Relaxed structures from a DFT study of the ligand transfer O* + NbF5 → O-NbF4* + F*, which hands F to a top Cu atom (originally bonded to 1 O) on bare Cu2O(111)

They can include metastable forms and reference structures, such as a clean host or a free molecule. Learned potentials proposed many of the starting structures, and made any amorphous part.

A slab (Cu64F5NbO32), relaxed in r2SCAN+rVV10 with the first 48 atoms held:
102
Lattice="11.9648 0 0 -5.9824 10.3618 0 0 0 25" pbc="T T F"
O 3.5 1.739 6
O 9.482 1.739 6
O 0.509 6.92 6
O 6.491 6.92 6
Cu -1.04 2.603 6.627
Cu 4.942 2.603 6.627
Cu -4.031 7.784 6.627
Cu 1.951 7.784 6.627
Cu 3.378 0.077 6.687
Cu 9.361 0.077 6.687
Cu 2.124 2.662 6.716
Cu 8.107 2.662 6.716
Cu 0.387 5.258 6.687
Cu 6.369 5.258 6.687
Cu -0.867 7.843 6.716
Cu 5.116 7.843 6.716
O 0.505 3.472 7.111
O 6.487 3.472 7.111
O -2.486 8.653 7.111
O 3.496 8.653 7.111
Cu -2.011 4.684 7.224
Cu 3.971 4.684 7.224
Cu -5.002 9.865 7.224
Cu 0.98 9.865 7.224
O -0.15 0.395 8.472
O 5.833 0.395 8.472
O -3.141 5.576 8.472
O 2.841 5.576 8.472
Cu 0.05 3.676 8.914
Cu 6.032 3.676 8.914
Cu -2.941 8.857 8.914
Cu 3.041 8.857 8.914
Cu 1.334 1.229 9.211
Cu 4.325 1.218 9.158
Cu 7.316 1.229 9.211
Cu 10.307 1.218 9.158
Cu -1.658 6.41 9.211
Cu 1.334 6.399 9.158
Cu 4.325 6.41 9.211
Cu 7.316 6.399 9.158
Cu 2.772 3.872 9.252
Cu 8.754 3.872 9.252
Cu -0.219 9.053 9.252
Cu 5.763 9.053 9.252
O 2.842 2.11 9.836
O 8.824 2.11 9.836
O -0.149 7.291 9.836
O 5.833 7.291 9.836
O 5.821 3.703 10.75
O -0.279 3.802 10.747
O 2.742 9.076 10.733
O -3.264 9.166 10.715
Cu 4.352 4.616 11.373
Cu 1.253 4.673 11.351
Cu 7.263 4.697 11.395
Cu -1.722 4.8 11.385
Cu 2.79 7.319 11.351
Cu -3.218 7.439 11.373
Cu -1.728 9.942 11.432
Cu 5.785 1.991 11.513
Cu -0.265 2.089 11.508
Cu 1.179 9.8 11.492
Cu 4.25 9.88 11.498
Cu 8.592 2.045 11.639
Cu -4.742 9.931 11.568
Cu 2.623 1.965 11.67
Cu 0.044 7.064 11.675
Cu 5.89 7.42 11.673
O 2.837 5.525 11.861
O -3.243 5.701 11.986
O 5.721 0.31 12.219
O 11.692 0.377 12.293
Cu -1.178 8.234 13.268
Cu 10.075 3.133 13.366
O 2.44 1.911 13.514
O 8.486 2.07 13.456
O 5.921 7.448 13.517
Cu 1.256 7.982 13.473
Cu 2.371 5.58 13.633
Cu 8.633 0.266 13.725
Cu 3.926 2.984 13.696
Cu 6.929 3.012 13.672
Cu 0.996 3.089 13.749
Cu 5.706 5.633 13.699
Cu 2.813 0.102 13.824
Cu 8.633 5.283 13.796
Cu -0.181 6.035 13.772
Cu -4.33 8.047 13.845
Cu 4.252 8.196 13.752
Cu 11.29 1.033 13.995
O 5.417 3.906 14.057
O -0.502 4.134 14.235
O 2.672 8.907 14.203
O -2.708 8.734 14.35
F 1.638 5.716 15.247
F 8.894 4.215 15.334
Cu -2.062 7.249 15.308
F -1.093 1.978 15.57
Nb -1.098 4.121 16.191
O -1.329 5.898 16.287
F 0.552 3.805 16.972
F 9.875 3.439 17.611

A slab (Cu64F5NbO32, net moment 2 μB), relaxed in r2SCAN+rVV10 with the first 48 atoms held:
102
Lattice="11.9648 0 0 -5.9824 10.3618 0 0 0 25" pbc="T T F"
O 3.5 1.739 6
O 9.482 1.739 6
O 0.509 6.92 6
O 6.491 6.92 6
Cu -1.04 2.603 6.627
Cu 4.942 2.603 6.627
Cu -4.031 7.784 6.627
Cu 1.951 7.784 6.627
Cu 3.378 0.077 6.687
Cu 9.361 0.077 6.687
Cu 2.124 2.662 6.716
Cu 8.107 2.662 6.716
Cu 0.387 5.258 6.687
Cu 6.369 5.258 6.687
Cu -0.867 7.843 6.716
Cu 5.116 7.843 6.716
O 0.505 3.472 7.111
O 6.487 3.472 7.111
O -2.486 8.653 7.111
O 3.496 8.653 7.111
Cu -2.011 4.684 7.224
Cu 3.971 4.684 7.224
Cu -5.002 9.865 7.224
Cu 0.98 9.865 7.224
O -0.15 0.395 8.472
O 5.833 0.395 8.472
O -3.141 5.576 8.472
O 2.841 5.576 8.472
Cu 0.05 3.676 8.914
Cu 6.032 3.676 8.914
Cu -2.941 8.857 8.914
Cu 3.041 8.857 8.914
Cu 1.334 1.229 9.211
Cu 4.325 1.218 9.158
Cu 7.316 1.229 9.211
Cu 10.307 1.218 9.158
Cu -1.658 6.41 9.211
Cu 1.334 6.399 9.158
Cu 4.325 6.41 9.211
Cu 7.316 6.399 9.158
Cu 2.772 3.872 9.252
Cu 8.754 3.872 9.252
Cu -0.219 9.053 9.252
Cu 5.763 9.053 9.252
O 2.842 2.11 9.836
O 8.824 2.11 9.836
O -0.149 7.291 9.836
O 5.833 7.291 9.836
O -0.274 3.799 10.748
O 2.728 9.078 10.733
O -3.246 9.151 10.723
O 5.811 3.707 10.751
Cu 4.341 4.62 11.374
Cu 1.253 4.673 11.357
Cu 7.252 4.696 11.408
Cu -1.714 4.799 11.393
Cu 2.776 7.323 11.359
Cu -3.204 7.426 11.392
Cu 5.776 2.007 11.534
Cu -0.257 2.078 11.502
Cu 1.175 9.804 11.516
Cu -1.727 9.945 11.457
Cu 4.244 9.865 11.507
Cu 8.632 2.018 11.639
Cu -4.722 9.917 11.574
Cu 2.622 1.97 11.67
Cu -0.004 7.073 11.679
Cu 5.88 7.373 11.674
O 2.83 5.53 11.876
O -3.243 5.684 11.999
O 5.72 0.329 12.237
O 11.703 0.357 12.28
Cu -1.219 8.231 13.287
Cu 10.109 3.116 13.36
O 2.463 1.91 13.517
O 8.534 2.029 13.456
O 5.913 7.383 13.517
Cu 1.22 7.996 13.474
Cu 6.973 2.977 13.642
Cu 2.345 5.621 13.639
Cu 8.653 0.22 13.704
Cu 3.986 2.937 13.671
Cu 1.01 3.086 13.733
Cu 5.742 5.561 13.709
Cu 4.24 8.136 13.734
Cu 2.801 0.086 13.802
Cu 8.61 5.219 13.796
Cu -0.199 6.046 13.784
Cu -4.354 8.024 13.849
Cu 11.326 1.018 13.984
O 5.469 3.836 14.114
O -0.486 4.132 14.229
O 2.673 8.866 14.2
O -2.744 8.725 14.377
F 1.595 5.775 15.247
F 8.894 4.169 15.336
Cu -2.094 7.227 15.312
F -1.045 1.961 15.563
Nb -1.086 4.102 16.182
O -1.347 5.876 16.278
F 0.569 3.815 16.964
F 9.898 3.401 17.601

A slab (Cu64F5NbO32), relaxed in r2SCAN+rVV10 with the first 48 atoms held:
102
Lattice="11.9648 0 0 -5.9824 10.3618 0 0 0 25" pbc="T T F"
O 3.5 1.739 6
O 9.482 1.739 6
O 0.509 6.92 6
O 6.491 6.92 6
Cu -1.04 2.603 6.627
Cu 4.942 2.603 6.627
Cu -4.031 7.784 6.627
Cu 1.951 7.784 6.627
Cu 3.378 0.077 6.687
Cu 9.361 0.077 6.687
Cu 2.124 2.662 6.716
Cu 8.107 2.662 6.716
Cu 0.387 5.258 6.687
Cu 6.369 5.258 6.687
Cu -0.867 7.843 6.716
Cu 5.116 7.843 6.716
O 0.505 3.472 7.111
O 6.487 3.472 7.111
O -2.486 8.653 7.111
O 3.496 8.653 7.111
Cu -2.011 4.684 7.224
Cu 3.971 4.684 7.224
Cu -5.002 9.865 7.224
Cu 0.98 9.865 7.224
O -0.15 0.395 8.472
O 5.833 0.395 8.472
O -3.141 5.576 8.472
O 2.841 5.576 8.472
Cu 0.05 3.676 8.914
Cu 6.032 3.676 8.914
Cu -2.941 8.857 8.914
Cu 3.041 8.857 8.914
Cu 1.334 1.229 9.211
Cu 4.325 1.218 9.158
Cu 7.316 1.229 9.211
Cu 10.307 1.218 9.158
Cu -1.658 6.41 9.211
Cu 1.334 6.399 9.158
Cu 4.325 6.41 9.211
Cu 7.316 6.399 9.158
Cu 2.772 3.872 9.252
Cu 8.754 3.872 9.252
Cu -0.219 9.053 9.252
Cu 5.763 9.053 9.252
O 2.842 2.11 9.836
O 8.824 2.11 9.836
O -0.149 7.291 9.836
O 5.833 7.291 9.836
O 5.759 3.685 10.743
O -0.322 3.923 10.72
O -3.165 9.041 10.749
O 2.69 9.011 10.736
Cu 4.222 9.902 11.314
Cu 4.285 4.612 11.386
Cu 7.206 4.612 11.45
Cu 1.195 4.734 11.395
Cu -3.201 7.313 11.445
Cu 2.713 7.276 11.39
Cu -4.663 9.926 11.406
Cu 5.786 1.981 11.519
Cu -0.283 2.22 11.476
Cu -1.788 4.786 11.46
Cu -1.645 9.812 11.547
Cu 1.202 9.85 11.482
Cu 8.895 1.92 11.662
Cu 2.678 2.044 11.664
Cu 5.794 7.192 11.678
Cu -0.487 7.359 11.658
O -0.238 0.431 11.941
O 2.767 5.516 11.965
O 8.63 5.581 12.119
O 5.778 0.325 12.278
Cu 0.834 8.259 13.375
O 8.958 1.686 13.487
O 2.576 2.037 13.502
O 5.767 7.078 13.531
Cu 5.528 9.766 13.512
Cu 7.364 2.605 13.646
Cu -0.174 6.032 13.567
Cu -1.647 8.021 13.566
Cu 2.612 0.199 13.749
Cu 4.234 2.842 13.656
Cu -1.627 2.936 13.704
Cu 1.152 3.191 13.719
Cu 5.801 5.238 13.728
Cu 3.032 5.418 13.781
Cu 2.923 10.216 13.808
Cu -2.811 5.629 13.889
Cu 7.311 8.039 13.866
Cu 4.128 7.828 13.966
O 5.862 3.475 14.081
O -0.312 4.199 14.191
O -3.124 8.865 14.302
O 2.475 8.519 14.394
Cu 1.624 7.072 15.297
F 3.374 5.784 15.522
F -2.26 5.484 15.659
F 10.226 2.928 15.941
O 0.439 5.961 16.112
Nb -0.567 4.482 16.343
F 0.83 3.267 16.634
F -1.197 4.693 18.075

A slab (Cu64F5NbO32, net moment 2 μB), relaxed in r2SCAN+rVV10 with the first 48 atoms held:
102
Lattice="11.9648 0 0 -5.9824 10.3618 0 0 0 25" pbc="T T F"
O 3.5 1.739 6
O 9.482 1.739 6
O 0.509 6.92 6
O 6.491 6.92 6
Cu -1.04 2.603 6.627
Cu 4.942 2.603 6.627
Cu -4.031 7.784 6.627
Cu 1.951 7.784 6.627
Cu 3.378 0.077 6.687
Cu 9.361 0.077 6.687
Cu 2.124 2.662 6.716
Cu 8.107 2.662 6.716
Cu 0.387 5.258 6.687
Cu 6.369 5.258 6.687
Cu -0.867 7.843 6.716
Cu 5.116 7.843 6.716
O 0.505 3.472 7.111
O 6.487 3.472 7.111
O -2.486 8.653 7.111
O 3.496 8.653 7.111
Cu -2.011 4.684 7.224
Cu 3.971 4.684 7.224
Cu -5.002 9.865 7.224
Cu 0.98 9.865 7.224
O -0.15 0.395 8.472
O 5.833 0.395 8.472
O -3.141 5.576 8.472
O 2.841 5.576 8.472
Cu 0.05 3.676 8.914
Cu 6.032 3.676 8.914
Cu -2.941 8.857 8.914
Cu 3.041 8.857 8.914
Cu 1.334 1.229 9.211
Cu 4.325 1.218 9.158
Cu 7.316 1.229 9.211
Cu 10.307 1.218 9.158
Cu -1.658 6.41 9.211
Cu 1.334 6.399 9.158
Cu 4.325 6.41 9.211
Cu 7.316 6.399 9.158
Cu 2.772 3.872 9.252
Cu 8.754 3.872 9.252
Cu -0.219 9.053 9.252
Cu 5.763 9.053 9.252
O 2.842 2.11 9.836
O 8.824 2.11 9.836
O -0.149 7.291 9.836
O 5.833 7.291 9.836
O 5.76 3.675 10.743
O -0.321 3.919 10.722
O -3.176 9.046 10.745
O 2.712 9.027 10.739
Cu 4.237 9.922 11.326
Cu 4.295 4.611 11.39
Cu 1.199 4.733 11.393
Cu -3.207 7.316 11.432
Cu 2.729 7.286 11.377
Cu -4.67 9.94 11.399
Cu 5.775 1.968 11.516
Cu -0.289 2.223 11.482
Cu 7.192 4.621 11.451
Cu -1.79 4.784 11.455
Cu -1.642 9.809 11.518
Cu 1.21 9.855 11.471
Cu 8.909 1.913 11.663
Cu 2.691 2.069 11.667
Cu 5.79 7.208 11.678
Cu -0.48 7.324 11.659
O 2.774 5.523 11.946
O -0.228 0.447 11.973
O 8.627 5.584 12.107
O 5.777 0.308 12.27
Cu 0.835 8.247 13.358
O 8.963 1.704 13.491
O 2.587 2.083 13.505
O 5.767 7.113 13.532
Cu -1.651 8.023 13.547
Cu -0.18 6.026 13.576
Cu 5.515 9.812 13.556
Cu 2.63 0.248 13.744
Cu 7.384 2.643 13.65
Cu -1.615 2.942 13.709
Cu 4.252 2.871 13.666
Cu 1.143 3.209 13.721
Cu 5.803 5.272 13.721
Cu 3.028 5.441 13.765
Cu 2.902 10.239 13.829
Cu -2.835 5.645 13.88
Cu 4.124 7.867 13.942
Cu -4.653 8.075 13.851
O 5.88 3.514 14.078
O -0.317 4.207 14.225
O -3.119 8.906 14.263
O 2.462 8.531 14.382
Cu 1.604 7.098 15.315
F 3.316 5.841 15.515
F -2.286 5.518 15.649
F 10.192 2.962 15.958
O 0.409 5.992 16.132
Nb -0.6 4.513 16.361
F 0.788 3.302 16.696
F -1.258 4.74 18.082
